Relaxed structures from a DFT study of an As dangling bond (backed by three Ga) near the interface of HfO2 on GaAs(110)

They can include metastable forms and reference structures, such as a clean host or a free molecule. Learned potentials proposed many of the starting structures, and made any amorphous part.

A reaction's end (As48Ga48H5Hf39O78, net moment 1 μB), relaxed in r2SCAN:
218
Lattice="11.3358 0 0 0 12.0234 0 -0.0142 0.5917 27.5038" pbc="T T T"
As 7.047 0.118 0.007
Ga 8.201 2.278 0.092
As 1.247 0.119 0.303
As 6.896 4.38 0.288
Ga 2.832 2.058 0.439
As 1.327 4.047 0.438
Ga 8.696 10.381 0.483
Ga 8.507 6.166 0.629
Ga 2.652 10.161 0.572
As 1.286 8.088 0.721
As 7.341 8.323 0.653
Ga 2.625 6.038 0.796
Ga 5.853 0.197 2.211
As 9.815 2.187 2.212
Ga 0.024 0.243 2.405
As 4.305 2.13 2.421
Ga 5.671 4.183 2.417
As 4.314 10.252 2.371
Ga 11.316 4.091 2.461
As 4.325 6.216 2.5
Ga 5.706 8.249 2.502
As 9.958 6.148 2.566
As 9.967 10.262 2.559
Ga 11.261 8.209 2.701
Ga 8.532 2.168 4.334
As 1.443 0.226 4.43
As 7.092 0.183 4.367
Ga 2.932 2.171 4.448
As 1.475 4.164 4.412
As 7.091 4.162 4.431
Ga 2.884 10.252 4.406
Ga 2.871 6.195 4.487
Ga 8.488 6.166 4.511
As 7.115 8.209 4.498
Ga 8.512 10.232 4.511
As 1.481 8.221 4.558
Ga 5.713 0.186 6.395
As 9.941 2.196 6.385
Ga 0.05 4.183 6.405
As 4.271 10.225 6.437
Ga 0.043 0.202 6.46
As 4.29 2.181 6.48
Ga 5.704 4.177 6.458
As 4.294 6.196 6.491
As 9.958 6.194 6.471
Ga 0.044 8.204 6.539
Ga 5.691 8.214 6.481
As 9.967 10.215 6.492
Ga 8.555 2.192 8.437
As 1.475 4.199 8.391
As 7.147 12.203 8.389
As 1.428 0.198 8.497
Ga 2.873 2.175 8.484
As 7.118 4.192 8.462
Ga 2.896 6.194 8.512
Ga 8.539 6.194 8.472
As 1.469 8.201 8.528
As 7.126 8.217 8.468
Ga 2.87 10.226 8.465
Ga 8.575 10.198 8.511
Ga 0.089 4.197 10.388
Ga 5.743 12.211 10.392
As 4.281 2.164 10.484
As 9.982 2.221 10.456
Ga 5.684 4.17 10.469
As 4.308 6.218 10.523
As 9.944 6.179 10.468
Ga 0.06 8.146 10.54
Ga 5.696 8.235 10.458
As 4.257 10.234 10.475
As 10.006 10.184 10.522
Ga 0.05 12.22 10.557
As 1.583 4.184 12.307
As 7.327 12.236 12.283
Ga 8.421 6.215 12.406
Ga 8.629 2.306 12.523
As 7.073 4.193 12.47
As 7.059 8.245 12.46
Ga 8.593 10.138 12.537
Ga 2.759 10.182 12.47
Ga 2.935 2.131 12.58
Ga 3 6.153 12.643
As 1.46 8.113 12.56
As 1.416 12.22 12.61
Ga 5.648 12.041 13.945
Ga 0.06 4.412 14.156
As 9.727 6.196 14.424
Ga 11.181 8.175 14.421
As 4.13 10.196 14.412
As 10.062 2.392 14.548
Ga 5.689 4.192 14.525
Ga 5.675 8.252 14.509
As 4.356 2.07 14.557
Ga 11.162 12.27 14.574
As 4.313 6.213 14.726
As 9.849 10.211 14.654
H 7.729 2.063 15.347
O 1.244 5.154 15.343
H 7.068 1.702 15.41
O 6.41 11.593 15.63
H 6.619 8.49 15.725
O 6.98 4.246 15.963
O 0.412 8.051 16.31
O 0.132 0.592 16.489
Hf 4.365 11.901 16.646
Hf 8.321 5.63 16.748
Hf 1.551 6.278 16.823
O 8.665 7.886 17.212
Hf 10.24 9.061 17.344
Hf 10.343 2.28 17.448
O 8.978 3.795 17.356
O 6.515 6.349 17.442
Hf 7.22 11.591 17.409
O 3.081 1.188 17.459
O 5.843 1.172 17.485
O 2.735 10.738 17.491
Hf 6.921 2.868 17.573
O 3.227 7.489 17.623
O 8.532 1.266 17.685
O 2.874 4.928 17.689
O 5.079 3.78 17.828
O 5.366 10.494 17.831
O 8.967 10.637 17.811
O 0.165 5.542 17.967
Hf 4.63 5.943 18.01
O 1.05 2.486 18.134
Hf 1.295 12.19 18.056
Hf 3.175 3.028 18.358
Hf 3.691 9.282 18.503
O 0.041 10.437 18.702
O 8.695 5.957 18.766
Hf 7.408 7.577 18.942
O 10.804 0.978 19.073
O 10.635 7.934 19.053
O 5.249 7.766 19.251
O 7.258 11.797 19.498
O 7.135 3.215 19.633
Hf 10.541 5.89 19.63
Hf 9.348 11.726 19.572
O 10.429 3.566 19.72
O 2.132 9.064 19.872
O 7.67 9.281 19.892
O 1.916 0.706 19.982
O 4.31 2.152 20.033
O 2.219 3.768 20.023
O 4.902 5.232 19.969
O 4.171 10.379 20.24
Hf 0.677 2.437 20.387
Hf 0.139 9.158 20.381
Hf 6.26 10.491 20.64
O 7.22 6.834 20.837
O 8.941 1.281 20.946
Hf 8.761 3.421 20.904
Hf 5.516 3.451 20.941
O 0.649 6.387 21.032
O 10.109 10.628 21.088
Hf 3.467 0.598 21.239
O 9.377 5.322 21.239
Hf 5.232 6.791 21.269
O 3.265 7.072 21.453
Hf 2.246 5.164 21.551
O 5.408 12.124 21.604
O 10.032 8.062 21.689
Hf 3.108 9.171 21.751
O 5.273 8.828 21.883
O 0.156 1.295 22.064
O 0.891 3.7 22.11
O 7.194 4.348 22.105
O 4.096 4.292 22.23
O 1.123 8.928 22.245
O 7.508 10.859 22.341
O 2.892 1.872 22.6
Hf 8.158 6.274 22.581
O 3.041 11.07 22.583
O 5.919 2.326 22.704
Hf 9.177 9.595 22.737
Hf 9.662 0.913 22.839
O 9.303 3.004 22.835
Hf 0.184 7.255 23.06
O 5.854 6.513 23.193
O 7.729 8.279 23.342
O 1.761 5.899 23.377
Hf 6.247 12.281 23.396
O 9.976 6.067 23.625
Hf 0.946 2.42 23.728
O 10.018 11.159 23.795
Hf 5.794 8.66 23.914
O 3.522 8.817 23.942
O 7.901 1.146 24.035
Hf 4.213 3.055 23.953
Hf 7.577 3.19 23.985
O 10.235 8.614 24.187
O 5.521 10.613 24.304
O 4.587 0.972 24.5
O 7.797 5.327 24.48
O 10.705 1.463 24.597
Hf 3.408 11.405 24.564
O 1.707 12.453 24.673
O 2.415 3.225 24.837
O 3.993 5.057 24.779
O 0.171 4.235 24.899
O 5.908 3.543 25.014
Hf 5.805 5.694 25.191
O 0.871 7.289 25.168
Hf 2.018 5.261 25.28
O 0.946 9.887 25.335
Hf 9.801 5.093 25.375
Hf 11.286 11.686 25.386
O 5.681 7.633 25.571
Hf 2.541 8.549 25.66
O 8.802 3.373 25.783
Hf 10.721 8.586 26.081
O 3.407 10.323 26.315
O 3.102 6.78 26.424
O 9.734 6.788 26.572
O 10 10.446 26.604
H 3.882 2.632 26.799
H 6.423 8.874 26.963

A reaction's end (As48Ga48H5Hf39O78, net moment 1 μB), relaxed in r2SCAN:
218
Lattice="11.3358 0 0 0 12.0234 0 -0.0142 0.5917 27.5038" pbc="T T T"
As 7.05 0.11 0
Ga 8.208 2.266 0.1
As 1.254 0.11 0.305
As 6.9 4.369 0.285
Ga 2.838 2.051 0.44
As 1.329 4.041 0.437
Ga 8.697 10.375 0.489
Ga 8.505 6.159 0.629
Ga 2.662 10.155 0.577
As 1.299 8.079 0.723
As 7.344 8.318 0.652
Ga 2.633 6.027 0.801
Ga 5.853 0.192 2.205
As 9.82 2.182 2.196
Ga 0.025 0.238 2.405
As 4.306 2.125 2.42
Ga 5.668 4.179 2.414
As 4.317 10.248 2.373
Ga 11.314 4.091 2.461
As 4.329 6.213 2.502
Ga 5.707 8.246 2.503
As 9.957 6.145 2.561
As 9.969 10.259 2.559
Ga 11.26 8.207 2.699
Ga 8.525 2.169 4.306
As 1.442 0.225 4.429
As 7.089 0.182 4.356
Ga 2.928 2.172 4.448
As 1.473 4.165 4.411
As 7.089 4.16 4.42
Ga 2.878 10.252 4.404
Ga 2.866 6.199 4.485
Ga 8.482 6.167 4.505
As 7.114 8.209 4.497
Ga 8.507 10.234 4.508
As 1.477 8.22 4.553
As 9.939 2.199 6.342
Ga 5.701 0.192 6.379
Ga 0.04 4.191 6.399
Ga 5.694 4.188 6.442
As 4.265 10.227 6.432
Ga 0.033 0.208 6.455
As 4.286 2.186 6.478
As 4.29 6.201 6.483
As 9.95 6.198 6.464
Ga 0.029 8.213 6.528
Ga 5.684 8.223 6.477
As 9.958 10.219 6.489
As 7.128 0.184 8.374
Ga 8.527 2.204 8.358
As 1.47 4.209 8.388
As 7.106 4.204 8.443
Ga 2.85 10.238 8.449
As 1.423 0.206 8.495
Ga 2.858 2.188 8.476
Ga 2.878 6.215 8.492
Ga 8.524 6.212 8.458
As 1.462 8.21 8.509
As 7.11 8.229 8.471
Ga 8.559 10.214 8.501
As 9.981 2.231 10.344
Ga 0.073 4.224 10.371
Ga 5.644 4.214 10.428
As 9.949 6.207 10.448
Ga 5.696 12.214 10.357
As 4.268 2.183 10.486
As 4.273 6.24 10.514
Ga 0.065 8.177 10.523
Ga 5.663 8.264 10.451
As 4.214 10.247 10.474
As 10.012 10.194 10.509
Ga 0.04 12.244 10.552
As 7.289 12.205 12.233
Ga 8.507 2.301 12.271
As 1.541 4.205 12.335
As 7.059 4.239 12.409
Ga 8.412 6.26 12.356
As 7.034 8.266 12.454
Ga 8.592 10.145 12.499
Ga 2.743 10.237 12.493
Ga 2.95 2.174 12.588
Ga 2.968 6.194 12.63
As 1.452 8.153 12.564
As 1.389 12.27 12.662
Ga 5.693 12.055 13.966
Ga -0.001 4.529 14.148
As 10.032 2.366 14.209
As 9.683 6.27 14.411
Ga 11.184 8.221 14.425
As 4.125 10.254 14.436
Ga 5.737 4.364 14.478
Ga 5.657 8.303 14.507
Ga 11.121 12.244 14.634
As 4.548 2.131 14.673
As 4.262 6.277 14.742
As 9.792 10.212 14.689
H 8.964 2.42 15.28
H 6.202 2.158 15.439
O 1.185 5.081 15.415
H 6.621 8.506 15.714
O 6.435 11.641 15.659
O 7.024 4.325 15.914
O 0.409 8.039 16.323
O 0.064 0.723 16.513
Hf 8.336 5.677 16.75
Hf 4.382 11.912 16.701
Hf 1.552 6.265 16.839
O 8.665 7.91 17.232
O 9.024 3.835 17.288
O 3.045 1.203 17.442
O 6.519 6.368 17.45
Hf 10.247 9.073 17.353
Hf 7.246 11.634 17.426
Hf 6.882 2.868 17.463
O 2.732 10.755 17.529
O 5.812 1.135 17.622
O 8.5 1.328 17.61
Hf 10.353 2.347 17.638
O 3.228 7.492 17.642
O 2.879 4.929 17.71
O 5.082 3.789 17.799
O 5.377 10.473 17.848
O 8.992 10.665 17.833
O 0.192 5.53 18.021
Hf 4.637 5.956 18.013
Hf 1.279 12.204 18.061
O 1.06 2.474 18.2
Hf 3.189 3.027 18.369
Hf 3.703 9.284 18.515
O 0.058 10.424 18.714
O 8.701 5.969 18.774
Hf 7.41 7.585 18.96
O 10.784 0.943 19.12
O 10.637 7.933 19.061
O 5.26 7.769 19.27
O 7.288 11.785 19.523
O 7.142 3.197 19.612
Hf 10.538 5.922 19.647
Hf 9.352 11.662 19.637
O 10.398 3.468 19.658
O 2.148 9.049 19.889
O 7.714 9.284 19.916
O 1.912 0.681 19.987
O 4.306 2.145 20.024
O 2.229 3.759 20.041
O 4.928 5.222 19.956
O 4.178 10.375 20.256
Hf 0.702 2.415 20.434
Hf 0.168 9.131 20.398
Hf 6.269 10.477 20.648
O 7.235 6.827 20.847
Hf 5.538 3.434 20.916
Hf 8.747 3.382 20.901
O 8.941 1.245 20.977
O 0.664 6.394 21.038
O 10.152 10.59 21.127
Hf 3.48 0.578 21.236
O 9.405 5.269 21.233
Hf 5.244 6.762 21.285
O 3.279 7.056 21.459
Hf 2.253 5.16 21.558
O 5.422 12.114 21.601
O 10.035 8.026 21.702
Hf 3.125 9.157 21.768
O 5.288 8.809 21.888
O 0.161 1.278 22.091
O 0.878 3.694 22.113
O 7.204 4.339 22.097
O 4.116 4.298 22.215
O 1.138 8.91 22.261
O 7.52 10.842 22.35
O 2.891 1.87 22.575
Hf 8.182 6.252 22.58
O 3.049 11.061 22.588
O 5.931 2.317 22.691
O 9.303 2.987 22.841
Hf 9.188 9.569 22.759
Hf 9.662 0.898 22.873
Hf 0.196 7.24 23.079
O 5.869 6.499 23.202
O 1.766 5.878 23.384
O 7.742 8.256 23.356
Hf 6.252 12.272 23.399
O 9.993 6.04 23.627
Hf 0.943 2.414 23.75
O 10.015 11.142 23.819
Hf 4.224 3.055 23.932
Hf 5.806 8.648 23.921
O 3.534 8.8 23.946
Hf 7.585 3.182 23.992
O 7.9 1.135 24.051
O 10.252 8.594 24.199
O 5.525 10.604 24.303
O 4.588 0.968 24.485
O 7.808 5.315 24.479
O 10.708 1.451 24.62
Hf 3.412 11.4 24.57
O 1.712 12.451 24.674
O 2.431 3.215 24.829
O 4.002 5.051 24.772
O 0.181 4.213 24.907
O 5.909 3.532 25.007
Hf 5.813 5.683 25.2
O 0.887 7.274 25.177
Hf 2.033 5.248 25.292
O 0.96 9.876 25.337
Hf 9.81 5.077 25.385
Hf 11.298 11.67 25.404
O 5.685 7.622 25.575
Hf 2.556 8.537 25.671
O 8.807 3.362 25.782
Hf 10.735 8.572 26.1
O 3.42 10.316 26.316
O 3.118 6.766 26.427
O 9.742 6.777 26.573
O 10.014 10.429 26.614
H 3.882 2.627 26.795
H 6.426 8.883 26.962

A reaction's end (As48Ga48H5Hf39O78, net moment 1 μB), relaxed in r2SCAN:
218
Lattice="11.3358 0 0 0 12.0234 0 -0.0142 0.5917 27.5038" pbc="T T T"
As 7.047 0.118 0.012
Ga 8.2 2.279 0.098
As 1.246 0.115 0.307
As 6.894 4.381 0.287
Ga 2.832 2.053 0.44
As 1.33 4.044 0.439
Ga 8.694 10.379 0.484
Ga 8.507 6.165 0.631
Ga 2.651 10.158 0.577
As 1.283 8.087 0.72
As 7.34 8.321 0.655
Ga 2.623 6.039 0.797
Ga 5.854 0.193 2.217
As 9.815 2.183 2.216
Ga 0.022 0.238 2.408
As 4.306 2.125 2.422
Ga 5.67 4.179 2.417
As 4.315 10.248 2.374
Ga 11.317 4.087 2.463
As 4.324 6.212 2.502
Ga 5.706 8.244 2.507
As 9.959 6.143 2.566
As 9.965 10.258 2.561
Ga 11.26 8.206 2.702
Ga 8.532 2.161 4.339
As 1.442 0.219 4.432
As 7.092 0.176 4.374
Ga 2.932 2.164 4.449
As 1.475 4.157 4.416
As 7.091 4.155 4.43
Ga 2.884 10.245 4.408
Ga 2.871 6.189 4.49
Ga 8.489 6.159 4.511
As 7.115 8.202 4.502
Ga 8.511 10.225 4.514
As 1.482 8.214 4.556
Ga 5.713 0.177 6.405
As 9.941 2.186 6.39
Ga 0.05 4.173 6.41
As 4.272 10.216 6.439
Ga 0.044 0.193 6.462
As 4.29 2.171 6.481
Ga 5.703 4.168 6.456
As 4.293 6.186 6.493
As 9.96 6.185 6.47
Ga 0.044 8.195 6.537
Ga 5.691 8.205 6.486
As 9.968 10.205 6.493
Ga 8.556 2.179 8.444
As 1.474 4.185 8.399
As 7.148 12.189 8.401
As 1.427 0.187 8.499
Ga 2.874 2.162 8.485
As 7.12 4.179 8.455
Ga 2.895 6.181 8.516
Ga 8.538 6.182 8.468
As 1.471 8.189 8.524
As 7.126 8.206 8.473
Ga 2.87 10.215 8.465
Ga 8.577 10.186 8.513
Ga 0.085 4.18 10.395
Ga 5.748 12.191 10.408
As 4.29 2.15 10.481
As 9.971 2.207 10.471
Ga 5.691 4.156 10.461
As 4.316 6.2 10.522
As 9.939 6.161 10.465
Ga 0.056 8.124 10.531
Ga 5.699 8.223 10.467
As 4.254 10.219 10.476
As 10.01 10.169 10.522
Ga 0.045 12.212 10.557
As 1.58 4.162 12.314
As 7.322 12.212 12.321
Ga 8.416 6.207 12.402
Ga 8.614 2.291 12.544
As 7.072 4.183 12.465
As 1.475 8.067 12.535
As 7.058 8.236 12.476
Ga 8.608 10.119 12.543
Ga 2.737 10.154 12.455
Ga 2.952 2.123 12.574
Ga 3.018 6.116 12.644
As 1.428 12.216 12.598
Ga 5.605 12.028 13.955
Ga 0.053 4.389 14.162
As 9.729 6.179 14.415
Ga 11.227 8.112 14.409
As 4.083 10.172 14.401
Ga 5.71 4.147 14.53
Ga 5.651 8.245 14.516
As 4.349 2.059 14.568
As 10.035 2.388 14.57
As 9.962 10.161 14.608
Ga 11.202 12.288 14.572
As 4.329 6.177 14.732
O 1.231 5.136 15.355
H 8.439 11.925 15.362
H 8.527 0.618 15.589
H 6.579 8.486 15.744
O 6.252 11.491 15.668
O 7.022 4.156 15.952
O 0.416 8.03 16.312
O 0.141 0.615 16.493
Hf 8.333 5.636 16.74
Hf 4.353 11.862 16.657
Hf 1.554 6.266 16.828
O 8.662 7.905 17.196
Hf 10.242 9.075 17.324
O 5.89 1.231 17.401
O 9.017 3.848 17.377
O 6.522 6.316 17.433
Hf 7.249 11.673 17.364
O 3.102 1.178 17.494
Hf 10.371 2.334 17.487
O 2.715 10.72 17.488
Hf 6.935 2.91 17.625
O 3.226 7.486 17.628
O 8.539 1.349 17.736
O 2.88 4.924 17.695
O 8.982 10.678 17.768
O 5.085 3.799 17.852
O 5.357 10.534 17.909
O 0.18 5.527 17.986
Hf 4.63 5.943 18.014
O 1.069 2.496 18.146
Hf 1.296 12.195 18.061
Hf 3.189 3.027 18.373
Hf 3.676 9.28 18.515
O 0.035 10.444 18.701
O 8.706 5.989 18.755
Hf 7.411 7.594 18.927
O 10.64 7.94 19.039
O 10.815 0.983 19.077
O 5.26 7.781 19.237
O 7.266 11.813 19.454
Hf 10.542 5.907 19.63
Hf 9.353 11.73 19.562
O 7.138 3.248 19.669
O 10.432 3.552 19.716
O 2.123 9.055 19.874
O 7.682 9.297 19.872
O 1.918 0.71 19.991
O 4.324 2.159 20.043
O 2.231 3.77 20.036
O 4.891 5.249 19.985
O 4.139 10.386 20.254
Hf 0.689 2.441 20.402
Hf 0.135 9.159 20.377
Hf 6.244 10.508 20.581
O 7.228 6.844 20.826
O 8.944 1.278 20.948
Hf 8.772 3.42 20.92
Hf 5.511 3.467 20.966
O 0.651 6.395 21.036
O 10.11 10.632 21.082
Hf 3.469 0.6 21.245
O 9.38 5.323 21.232
Hf 5.241 6.82 21.262
O 3.269 7.082 21.459
Hf 2.253 5.175 21.555
O 5.416 12.129 21.577
O 10.028 8.064 21.682
Hf 3.101 9.179 21.761
O 5.275 8.846 21.872
O 0.16 1.299 22.071
O 0.892 3.708 22.114
O 7.202 4.351 22.124
O 4.088 4.289 22.248
O 1.116 8.937 22.247
O 7.505 10.861 22.308
O 2.889 1.874 22.606
Hf 8.158 6.277 22.577
O 3.046 11.078 22.595
O 5.919 2.326 22.706
Hf 9.171 9.6 22.726
Hf 9.664 0.909 22.84
O 9.31 3.003 22.847
Hf 0.181 7.26 23.059
O 5.854 6.518 23.182
O 7.728 8.282 23.337
O 1.762 5.906 23.38
Hf 6.252 12.275 23.373
O 9.975 6.067 23.619
Hf 0.942 2.427 23.735
O 10.015 11.157 23.794
Hf 5.794 8.667 23.906
O 3.524 8.819 23.941
O 7.899 1.142 24.028
Hf 4.212 3.053 23.965
Hf 7.579 3.188 23.995
O 10.229 8.615 24.182
O 5.529 10.618 24.3
O 4.597 0.974 24.497
O 7.798 5.334 24.484
O 10.704 1.461 24.601
Hf 3.414 11.414 24.572
O 1.709 12.457 24.682
O 2.413 3.228 24.845
O 3.993 5.059 24.788
O 0.169 4.238 24.898
O 5.91 3.546 25.017
Hf 5.807 5.7 25.189
O 0.868 7.292 25.168
Hf 2.018 5.266 25.283
O 0.945 9.887 25.333
Hf 9.798 5.096 25.373
Hf 11.286 11.686 25.388
O 5.683 7.639 25.563
Hf 2.54 8.553 25.659
O 8.802 3.375 25.785
Hf 10.717 8.588 26.076
O 3.409 10.324 26.318
O 3.099 6.786 26.424
O 9.733 6.789 26.571
O 9.998 10.447 26.604
H 3.882 2.621 26.799
H 6.421 8.87 26.966

A reaction's end (As48Ga48H5Hf39O78, net moment 1 μB), relaxed in r2SCAN:
218
Lattice="11.3358 0 0 0 12.0234 0 -0.0142 0.5917 27.5038" pbc="T T T"
As 7.039 0.117 0
Ga 8.203 2.272 0.112
As 1.24 0.109 0.306
As 6.888 4.373 0.287
Ga 2.822 2.05 0.44
As 1.312 4.043 0.434
Ga 8.685 10.378 0.483
Ga 8.49 6.166 0.626
Ga 2.649 10.154 0.578
As 1.282 8.082 0.72
As 7.326 8.324 0.651
Ga 2.616 6.031 0.801
Ga 5.836 0.192 2.204
As 9.804 2.182 2.2
Ga 0.006 0.234 2.404
As 4.286 2.124 2.421
Ga 5.648 4.18 2.413
As 4.299 10.248 2.375
Ga 11.296 4.093 2.46
As 4.308 6.213 2.504
Ga 5.688 8.246 2.504
As 9.936 6.146 2.561
As 9.947 10.257 2.559
Ga 11.241 8.206 2.697
Ga 8.501 2.166 4.307
As 1.418 0.22 4.429
As 7.065 0.178 4.358
Ga 2.904 2.168 4.446
As 1.451 4.162 4.41
As 7.064 4.156 4.423
Ga 2.854 10.248 4.404
Ga 2.843 6.196 4.487
Ga 8.457 6.163 4.504
As 7.09 8.205 4.5
Ga 8.484 10.23 4.511
As 1.453 8.217 4.554
As 9.913 2.192 6.341
Ga 5.673 0.185 6.38
Ga 0.012 4.187 6.396
Ga 5.664 4.18 6.445
As 4.236 10.22 6.432
Ga 0.005 0.2 6.454
As 4.256 2.178 6.478
As 4.262 6.195 6.487
As 9.92 6.191 6.464
Ga -0.001 8.205 6.528
Ga 5.656 8.218 6.479
As 9.929 10.212 6.497
Ga 8.496 2.196 8.354
As 1.439 4.202 8.384
As 7.072 4.19 8.448
Ga 2.817 10.226 8.447
As 7.096 12.199 8.377
As 1.39 0.195 8.494
Ga 2.826 2.18 8.475
Ga 2.848 6.207 8.498
Ga 8.486 6.199 8.455
As 1.425 8.199 8.512
As 7.079 8.219 8.475
Ga 8.525 10.204 8.513
As 9.948 2.22 10.338
Ga 0.038 4.216 10.364
Ga 5.614 4.189 10.44
As 9.902 6.187 10.447
Ga 5.654 12.21 10.354
As 4.218 2.173 10.488
As 4.254 6.225 10.516
Ga 0.021 8.153 10.524
Ga 5.636 8.255 10.461
As 4.181 10.233 10.469
As 9.972 10.18 10.533
Ga -0.003 12.229 10.545
As 7.226 12.219 12.248
Ga 8.467 2.3 12.255
As 1.503 4.199 12.32
As 7.004 4.216 12.442
Ga 8.359 6.236 12.353
As 1.429 8.116 12.547
As 7.006 8.256 12.471
Ga 2.701 10.207 12.48
Ga 8.53 10.167 12.513
Ga 2.892 2.168 12.593
Ga 2.97 6.157 12.641
As 1.358 12.25 12.63
Ga 5.561 12.129 13.929
Ga 11.311 4.512 14.14
As 10.002 2.379 14.193
As 9.637 6.236 14.406
Ga 11.162 8.15 14.421
As 4.081 10.23 14.408
Ga 5.676 4.177 14.537
Ga 5.61 8.278 14.516
As 4.283 2.11 14.598
Ga 11.164 12.317 14.625
As 9.728 10.343 14.743
As 4.276 6.204 14.752
H 8.973 2.433 15.298
O 1.139 5.043 15.433
H 8.648 11.418 15.511
O 6.297 11.628 15.613
H 6.566 8.511 15.732
O 7.024 4.147 15.957
O 0.416 8.011 16.302
O 0.123 0.758 16.507
Hf 8.334 5.635 16.742
Hf 4.397 11.887 16.666
Hf 1.586 6.242 16.824
O 8.687 7.895 17.209
O 9.088 3.848 17.308
Hf 7.339 11.674 17.279
O 5.91 1.213 17.445
O 6.537 6.32 17.442
Hf 10.283 9.046 17.362
O 3.119 1.179 17.518
O 2.73 10.735 17.497
O 8.572 1.344 17.645
Hf 10.424 2.366 17.648
Hf 6.942 2.891 17.623
O 3.246 7.485 17.649
O 2.909 4.914 17.698
O 5.385 10.503 17.839
O 9.021 10.624 17.837
O 5.112 3.795 17.868
Hf 4.65 5.948 18.029
O 0.257 5.537 18.057
Hf 1.317 12.198 18.068
O 1.109 2.48 18.214
Hf 3.23 3.023 18.394
Hf 3.714 9.293 18.498
O 0.1 10.424 18.696
O 8.733 5.971 18.753
Hf 7.44 7.59 18.939
O 10.822 0.946 19.12
O 10.657 7.937 19.069
O 5.295 7.779 19.247
O 7.293 11.799 19.421
Hf 9.353 11.686 19.602
O 7.173 3.231 19.666
O 10.436 3.474 19.678
Hf 10.563 5.925 19.652
O 2.166 9.054 19.885
O 7.723 9.28 19.915
O 1.936 0.677 20
O 4.356 2.149 20.05
O 4.917 5.244 19.994
O 2.27 3.761 20.061
O 4.188 10.388 20.236
Hf 0.739 2.418 20.447
Hf 0.184 9.155 20.395
Hf 6.285 10.516 20.577
O 7.264 6.817 20.827
Hf 8.791 3.392 20.937
O 8.945 1.254 20.97
Hf 5.541 3.461 20.975
O 0.681 6.393 21.052
O 10.157 10.61 21.099
Hf 3.502 0.586 21.245
O 9.423 5.283 21.239
Hf 5.274 6.819 21.266
O 3.3 7.069 21.469
Hf 2.281 5.172 21.568
O 5.447 12.119 21.586
O 10.056 8.04 21.689
Hf 3.138 9.17 21.76
O 5.3 8.841 21.877
O 0.171 1.283 22.091
O 0.9 3.701 22.12
O 7.232 4.335 22.126
O 4.115 4.274 22.254
O 1.15 8.924 22.257
O 7.548 10.87 22.307
O 2.897 1.865 22.588
Hf 8.188 6.26 22.585
O 3.075 11.067 22.588
O 5.941 2.315 22.709
Hf 9.194 9.579 22.733
Hf 9.672 0.887 22.862
O 9.331 2.985 22.862
Hf 0.205 7.249 23.075
O 5.881 6.503 23.182
O 7.747 8.268 23.337
O 1.785 5.892 23.392
Hf 6.273 12.265 23.386
O 9.999 6.049 23.626
Hf 0.946 2.419 23.753
O 10.03 11.137 23.805
Hf 5.811 8.653 23.913
O 3.544 8.816 23.949
O 7.916 1.13 24.05
Hf 4.229 3.039 23.966
Hf 7.603 3.177 24.014
O 10.25 8.6 24.186
O 5.555 10.605 24.304
O 4.606 0.959 24.49
O 7.819 5.322 24.488
O 10.714 1.445 24.617
Hf 3.425 11.397 24.573
O 1.724 12.444 24.68
O 2.43 3.214 24.842
O 4.011 5.043 24.797
O 0.185 4.218 24.899
O 5.926 3.53 25.019
Hf 5.825 5.684 25.198
O 0.881 7.276 25.177
Hf 2.037 5.251 25.296
O 0.958 9.874 25.335
Hf 9.82 5.085 25.388
Hf 11.302 11.67 25.403
O 5.695 7.622 25.565
Hf 2.552 8.542 25.668
O 8.818 3.368 25.794
Hf 10.726 8.577 26.089
O 3.419 10.316 26.32
O 3.112 6.775 26.429
O 9.733 6.785 26.572
O 10.005 10.434 26.607
H 3.872 2.62 26.797
H 6.406 8.888 26.963
